Relaxed surfaces of Ag2CdSiTe4 (I-4)

Miller indices refer to the conventional cell with roughly a = 6.4 Å, c = 12.2 Å. A slab's termination, or an adsorbate's site, needn't be the most stable one. Unless it was free, the lattice is the bulk crystal's, which may come from another functional.

A (110) slab (12 Ag, 6 Cd, 6 Si and 24 Te atoms), relaxed in r2SCAN+rVV10 with the first 24 atoms held:
48
Lattice="9.008 0 0 0 12.2322 0 0 0 27.912" pbc="T T F"
Te 4.468 1.432 11.538
Te 8.972 7.548 11.538
Ag 2.252 3.058 11.704
Cd 6.756 3.058 11.704
Cd 2.252 9.174 11.704
Ag 6.756 9.174 11.704
Te 0.036 1.432 11.87
Te 4.54 7.548 11.87
Te 2.418 4.684 13.92
Te 6.922 10.8 13.92
Si 0 0 13.956
Ag 4.504 0 13.956
Te 6.59 4.684 13.992
Ag 0 6.116 13.956
Si 4.504 6.116 13.956
Te 2.086 10.8 13.992
Te 8.972 1.432 16.042
Te 4.468 7.548 16.042
Cd 2.252 3.058 16.208
Ag 6.756 3.058 16.208
Ag 2.252 9.174 16.208
Cd 6.756 9.174 16.208
Te 4.54 1.432 16.374
Te 0.036 7.548 16.374
Te 8.622 7.387 7.283
Te 4.739 1.15 7.366
Ag 1.387 9.105 8.13
Cd 3.008 2.873 8.37
Te 7.115 4.297 9.184
Te 6.289 10.266 9.151
Si 8.831 6.163 9.38
Si 4.586 12.071 9.495
Te 2.218 11.093 9.613
Te 2.146 5.016 9.677
Ag 4.93 5.621 9.983
Ag 8.3 11.565 10.314
Ag 5.212 5.448 17.598
Ag 8.582 11.737 17.929
Te 2.358 11.132 18.235
Te 2.286 4.977 18.299
Si 8.926 5.955 18.417
Si 4.681 0.047 18.532
Te 6.397 10.413 18.728
Te 7.224 4.149 18.761
Cd 1.496 8.989 19.542
Ag 3.117 2.989 19.782
Te 8.773 7.266 20.546
Te 4.89 1.271 20.629

A (101) slab (12 Ag, 6 Cd, 6 Si and 24 Te atoms), relaxed in r2SCAN+rVV10 with the first 26 atoms held:
48
Lattice="7.5956 0 0 -2.254 11.5653 0 0 0 31.3487" pbc="T T F"
Cd 3.798 5.262 11.437
Cd -1.127 11.045 11.437
Te 1.132 4.582 12.017
Te 3.802 10.365 12.017
Ag 4.925 1.234 12.85
Ag 0 7.016 12.85
Te 2.338 0.573 13.727
Te 5.009 6.356 13.727
Ag 1.127 2.988 14.262
Ag 3.798 8.77 14.262
Te 6.099 2.603 15.005
Te 1.174 8.385 15.005
Si 4.925 4.742 15.674
Si 0 10.524 15.674
Te 2.535 4.192 16.299
Te 5.206 9.975 16.299
Cd 6.052 0.713 17.087
Cd 1.127 6.496 17.087
Te 3.386 0.033 17.667
Te 6.056 5.816 17.667
Ag 2.254 2.467 18.499
Ag 4.925 8.25 18.499
Te -0.333 1.807 19.377
Te 2.338 7.589 19.377
Ag 6.052 4.221 19.912
Ag 1.127 10.004 19.912
Te 2.451 10.412 7.847
Te 0.085 4.907 7.914
Ag 6.886 0.195 8.445
Ag 4.192 1.191 9.067
Ag -1.16 6.93 9.198
Te 3.724 7.029 9.272
Te 1.385 1.46 9.417
Si 0.064 3.595 9.936
Si 2.669 9.169 10.034
Te 5.288 2.98 10.728
Te 0.246 8.725 10.704
Te 3.421 3.899 20.546
Te -1.569 9.699 20.626
Si 2.131 5.943 21.305
Si 7.049 0.265 21.37
Cd 2.586 1.895 22.14
Te -0.152 5.274 22.117
Cd 5.669 7.397 22.066
Te 2.378 11.495 22.062
Ag 2.176 8.853 22.27
Te 3.307 6.72 23.414
Te 0.41 1.11 23.497

A (001) slab (6 Ag, 3 Cd, 3 Si and 12 Te atoms), relaxed in r2SCAN+rVV10 with the first 14 atoms held:
24
Lattice="6.3696 0 0 0 6.3696 0 0 0 32.7483" pbc="T T F"
Te 4.685 1.735 11.69
Te 1.684 4.634 11.69
Cd 3.185 0 13.316
Ag 0 3.185 13.316
Te 1.449 1.501 14.942
Te 4.92 4.869 14.942
Si 0 0 16.374
Ag 3.185 3.185 16.374
Te 4.869 1.449 17.806
Te 1.501 4.92 17.806
Ag 3.185 0 19.432
Cd 0 3.185 19.432
Te 1.735 1.684 21.058
Te 4.634 4.685 21.058
Te 2.014 1.516 8.672
Te 4.356 4.854 8.672
Cd 0 3.185 9.22
Ag 0 0 10.159
Si 3.185 3.185 10.232
Si 3.185 3.185 22.53
Ag 0 0 22.682
Te 4.359 1.528 24.007
Te 2.011 4.841 24.007
Ag 0 3.185 24.075
